Relaxed structures: C2/m Hf2Te(001) on P4/mmm TaRu(101)

2 cells of Hf2Te(001) on 4 of TaRu(101), with [010] along [1-2-1]; the film is strained by +2.1% and −4.3% in the plane and +0.2% along its normal. The learned potential PET-MAD placed the film on the substrate, for up to three pairs of terminations. DFT then relaxed up to 6 Å on each side of the interface, with the rest of the substrate held and the rest of the film rigid, and the same atoms of each slab alone.

The interface (32 Hf, 24 Ru, 24 Ta and 16 Te atoms), relaxed in r2SCAN+rVV10:
96
Lattice="6.0837 4.5458 0 -6.0837 4.5458 0 0 0 44.8" pbc="T T F"
Ta -3.041 3.039 6.802
Ta 0.001 3.039 6.802
Ta 3.042 3.039 6.802
Ta 0.001 7.585 6.802
Ru -4.56 5.316 7.013
Ru -1.518 5.316 7.013
Ru 1.524 5.316 7.013
Ru 4.566 5.316 7.013
Ta 0 0.764 9.053
Ru -1.523 3.041 9.066
Ru 1.519 3.041 9.066
Ta -3.042 5.31 9.053
Ta 0 5.31 9.053
Ta 3.042 5.31 9.053
Ru -1.523 7.587 9.066
Ru 1.519 7.587 9.066
Ta -3.042 2.985 11.332
Ta 0 2.985 11.332
Ta 3.042 2.985 11.332
Ru -4.563 5.258 11.332
Ru -1.521 5.258 11.332
Ru 1.521 5.258 11.332
Ru 4.563 5.258 11.332
Ta 0 7.531 11.332
Ru -1.527 2.898 13.449
Ru 1.534 2.882 13.472
Ta -0.007 0.397 13.61
Ta -3.276 5.005 13.638
Ta 0.018 5.014 13.599
Ta 3.285 4.959 13.615
Ru -1.535 7.077 13.729
Ru 1.543 7.106 13.694
Ta 0.043 2.343 15.667
Ta -2.951 2.45 15.786
Ru -1.531 4.737 15.833
Ta 2.959 2.446 15.889
Ru 1.553 4.763 15.872
Ta 0.018 7.019 15.923
Ru 4.598 4.598 16.004
Ru -4.56 4.586 16.075
Ru -1.468 2.39 17.858
Ru 1.501 2.435 18.003
Ta -0.027 4.623 18.04
Ru 1.576 6.806 18.027
Ru -1.522 6.926 17.979
Ta -3.057 4.668 18.24
Ta 3.162 4.677 18.194
Ta 0.045 0.175 18.313
Hf -1.572 2.712 20.365
Te -1.404 5.611 20.527
Te 1.611 7.837 20.548
Hf 1.396 4.931 20.555
Te 4.199 4.488 21.071
Te 1.151 2.191 21.188
Hf -3.3 4.867 22.785
Hf -0.275 7.134 22.777
Hf 2.74 6.406 23.023
Hf -0.346 4.129 23.081
Hf -0.429 1.146 23.429
Hf 2.643 3.438 23.403
Hf -4.889 3.82 25.085
Hf -1.847 6.093 25.085
Hf -1.94 3.098 25.399
Hf 1.102 5.37 25.399
Hf 1.055 2.328 25.751
Hf 4.097 4.601 25.751
Te -3.4 5.003 27.343
Te -0.358 7.276 27.343
Te -0.841 1.707 27.921
Te 2.2 3.98 27.921
Hf -0.626 4.534 28.011
Hf 2.416 6.807 28.011
Hf -1.588 2.605 30.548
Hf 1.454 4.878 30.548
Te -1.371 5.431 30.637
Te 1.671 7.704 30.637
Te 1.186 2.136 31.216
Te 4.228 4.409 31.216
Hf -3.274 4.812 32.808
Hf -0.232 7.085 32.808
Hf -0.279 4.033 33.163
Hf 2.763 6.306 33.163
Hf -0.365 1.036 33.473
Hf 2.677 3.309 33.473
Hf -4.857 3.745 35.145
Hf -1.815 6.018 35.145
Hf -1.899 3.019 35.461
Hf 1.143 5.292 35.461
Hf 1.092 2.283 35.81
Hf 4.133 4.556 35.81
Te -3.372 4.957 37.473
Te -0.33 7.23 37.473
Hf -0.563 4.413 37.735
Hf 2.479 6.686 37.735
Te -0.822 1.635 38.088
Te 2.219 3.908 38.088

The strained slab of C2/m Hf2Te(001) alone (32 Hf and 16 Te atoms), relaxed in r2SCAN+rVV10:
48
Lattice="6.0837 4.5458 0 -6.0837 4.5458 0 0 0 30.72" pbc="T T F"
Te -1.36 5.51 6.534
Te 1.682 7.783 6.534
Hf -1.61 2.728 6.892
Hf 1.432 5.001 6.892
Te 1.2 2.193 7.196
Te 4.242 4.466 7.196
Hf -3.268 4.85 8.82
Hf -0.226 7.123 8.82
Hf -0.284 4.127 9.166
Hf 2.757 6.401 9.165
Hf -0.376 1.153 9.492
Hf 2.666 3.426 9.492
Hf -4.865 3.836 11.168
Hf -1.823 6.108 11.168
Hf -1.916 3.112 11.482
Hf 1.126 5.385 11.482
Hf 1.078 2.343 11.833
Hf 4.12 4.616 11.833
Te -3.376 5.018 13.425
Te -0.335 7.291 13.425
Te -0.818 1.722 14.004
Te 2.224 3.995 14.004
Hf -0.603 4.549 14.094
Hf 2.439 6.822 14.094
Hf -1.565 2.62 16.631
Hf 1.477 4.893 16.631
Te -1.348 5.446 16.72
Te 1.694 7.718 16.72
Te 1.21 2.151 17.299
Te 4.252 4.424 17.299
Hf -3.25 4.827 18.891
Hf -0.208 7.1 18.891
Hf -0.256 4.048 19.246
Hf 2.786 6.321 19.246
Hf -0.341 1.051 19.556
Hf 2.7 3.324 19.556
Hf -4.834 3.76 21.228
Hf -1.792 6.033 21.228
Hf -1.875 3.034 21.543
Hf 1.167 5.307 21.543
Hf 1.115 2.298 21.893
Hf 4.157 4.571 21.893
Te -3.348 4.973 23.556
Te -0.307 7.245 23.556
Hf -0.539 4.428 23.818
Hf 2.502 6.701 23.818
Te -0.799 1.65 24.171
Te 2.243 3.923 24.171
